Relaxed surfaces of AlSiNC (Pca21)

Miller indices refer to the conventional cell with roughly a = 5.3 Å, b = 6.2 Å, c = 5.0 Å. A slab's termination, or an adsorbate's site, needn't be the most stable one. Unless it was free, the lattice is the bulk crystal's, which may come from another functional.

A (010) slab (8 Al, 8 C, 8 N and 8 Si atoms), relaxed in r2SCAN:
32
Lattice="5.0356 0 0 0 5.3584 0 0 0 24.6679" pbc="T T F"
N 1.926 0.422 6.999
N 4.444 2.257 6.999
Al 0.14 0.605 7.161
Al 2.657 2.074 7.161
Si 4.989 3.12 8.45
C 1.82 3.183 8.511
Si 2.471 4.917 8.45
C 4.338 4.854 8.511
Si 4.997 0.443 10.015
C 1.83 0.491 9.979
Si 2.479 2.236 10.015
C 4.348 2.188 9.979
Al 0.018 3.138 11.542
N 1.945 3.078 11.525
Al 2.535 4.9 11.542
N 4.463 4.96 11.525
N 1.945 0.399 13.143
Al 0.018 0.459 13.126
Al 2.535 2.221 13.126
N 4.463 2.28 13.143
Si 4.997 3.122 14.653
C 1.83 3.171 14.689
Si 2.479 4.915 14.653
C 4.348 4.867 14.689
Si 4.989 0.441 16.218
C 1.82 0.504 16.157
Si 2.471 2.238 16.218
C 4.338 2.175 16.157
Al 0.14 3.284 17.507
Al 2.657 4.754 17.507
N 1.926 3.101 17.669
N 4.444 4.937 17.669

A (100) slab (8 Al, 8 C, 8 N and 8 Si atoms), relaxed in r2SCAN:
32
Lattice="5.0356 0 0 0 6.1617 0 0 0 22.9557" pbc="T T F"
C 4.317 2.356 7.007
Al 2.645 5.372 7.219
N 4.421 5.351 7.162
Si 2.631 2.323 7.301
N 1.918 0.803 7.837
Al 5.03 0.78 7.824
Si 4.949 3.846 7.841
C 1.783 3.805 7.929
Al 2.568 0.788 9.713
N 4.484 0.812 9.747
Si 2.503 3.834 9.727
C 4.361 3.806 9.657
N 1.96 5.356 10.529
Si 5.003 2.328 10.569
C 1.837 2.354 10.627
Al 0.028 5.377 10.581
C 4.355 2.354 12.329
Si 2.485 2.328 12.387
Al 2.546 5.377 12.375
N 4.478 5.356 12.427
Al 0.05 0.788 13.242
N 1.966 0.812 13.209
Si 5.021 3.834 13.229
C 1.843 3.806 13.299
C 4.3 3.805 15.027
Al 2.512 0.78 15.132
N 4.436 0.803 15.119
Si 2.431 3.846 15.115
Si 0.113 2.323 15.654
Al 0.128 5.372 15.736
N 1.903 5.351 15.794
C 1.799 2.356 15.949

A (120) slab (16 Al, 16 C, 16 N and 16 Si atoms), relaxed in r2SCAN:
64
Lattice="5.0356 0 0 0 12.3619 0 0 0 22.9375" pbc="T T F"
N 1.922 12.349 7.034
C 1.802 3.154 7.09
N 1.913 9.248 7.095
C 1.779 6.239 7.163
Al 0.18 0.038 7.269
Si 0.107 3.131 7.296
Si 0.055 6.191 7.288
Al 0.141 9.28 7.283
Al 2.514 1.534 7.794
C 4.292 4.638 7.816
Si 2.432 4.677 7.811
Al 2.516 10.824 7.844
N 4.434 1.617 7.86
C 4.301 7.7 7.917
Si 2.44 7.783 7.87
N 4.443 10.863 7.936
N 1.97 4.65 9.639
N 1.966 1.511 9.703
Al 0.051 1.583 9.741
Al 0.055 4.69 9.699
C 1.835 7.824 9.693
Si 5.016 7.761 9.706
Si 5.016 10.83 9.742
C 1.838 10.868 9.762
Al 2.544 6.212 10.543
C 4.349 9.284 10.524
Si 2.485 0.033 10.585
Al 2.548 3.107 10.56
N 4.479 3.151 10.616
N 4.475 6.276 10.563
Si 2.478 9.322 10.562
C 4.355 12.334 10.582
N 1.961 9.288 12.321
Si 5.002 0.044 12.352
C 1.837 0.105 12.355
Si 4.996 3.117 12.376
C 1.832 3.155 12.414
Al 0.026 6.226 12.394
N 1.957 6.163 12.375
Al 0.03 9.332 12.378
Si 2.498 1.609 13.195
C 4.356 1.571 13.175
C 4.353 4.615 13.245
Si 2.498 4.678 13.231
Al 2.573 7.748 13.238
Al 2.569 10.856 13.196
N 4.483 10.928 13.234
N 4.488 7.789 13.299
N 1.925 1.576 15.002
C 1.783 4.739 15.021
Al 5.034 1.615 15.093
Si 4.958 4.656 15.067
C 1.774 7.801 15.121
Si 4.95 7.761 15.126
N 1.916 10.822 15.078
Al 5.032 10.905 15.143
Si 2.573 6.248 15.649
Si 2.625 9.308 15.641
Al 2.698 0.039 15.668
Al 2.659 3.159 15.655
N 4.431 3.191 15.843
C 4.297 6.2 15.775
C 4.319 9.285 15.847
N 4.439 0.09 15.903

A (110) slab (12 Al, 12 C, 12 N and 12 Si atoms), relaxed in r2SCAN with the first 18 atoms held:
48
Lattice="5.0356 0 0 0 8.1658 0 0 0 25.4565" pbc="T T F"
Si 2.488 4.985 10.41
N 1.959 1.495 11.003
Al 0.031 1.521 11.063
Al 2.548 7.895 11.404
N 4.477 7.92 11.464
Si 5.006 4.43 12.058
C 1.837 4.486 12.088
Al 2.548 2.676 12.392
N 4.477 2.732 12.425
Si 5.006 7.32 13.095
C 1.837 7.342 13.155
Si 2.488 5.611 13.416
C 4.355 5.589 13.356
N 1.959 2.034 14.086
Al 0.031 2.09 14.119
C 4.355 0.28 14.423
Si 2.488 0.336 14.453
N 1.959 5.012 15.047
N 1.921 6.108 6.983
Al 0.17 6.023 7.242
N 4.414 4.431 7.475
Al 2.619 4.545 7.515
C 1.816 0.936 8.076
Al 2.524 7.34 8.226
Si 0.117 0.828 8.302
N 4.454 7.379 8.315
Si 4.989 3.794 9.01
C 1.814 3.8 9.114
Si 2.453 2.073 9.326
C 4.317 2.07 9.301
N 1.971 6.677 10.033
Al 0.044 6.718 10.099
C 4.357 4.911 10.382
Al 0.027 5.025 15.102
Al 2.564 3.256 15.435
N 4.487 3.265 15.519
C 1.8 7.99 16.125
Si 4.979 7.955 16.126
Al 2.539 6.209 16.474
N 4.457 6.267 16.465
Si 2.575 1.036 17.222
Si 4.954 2.648 17.257
C 1.784 2.669 17.254
C 4.305 0.948 17.358
Al 0.08 5.463 18.023
N 1.876 5.514 18.068
Si 2.598 3.989 18.209
C 4.293 3.844 18.468
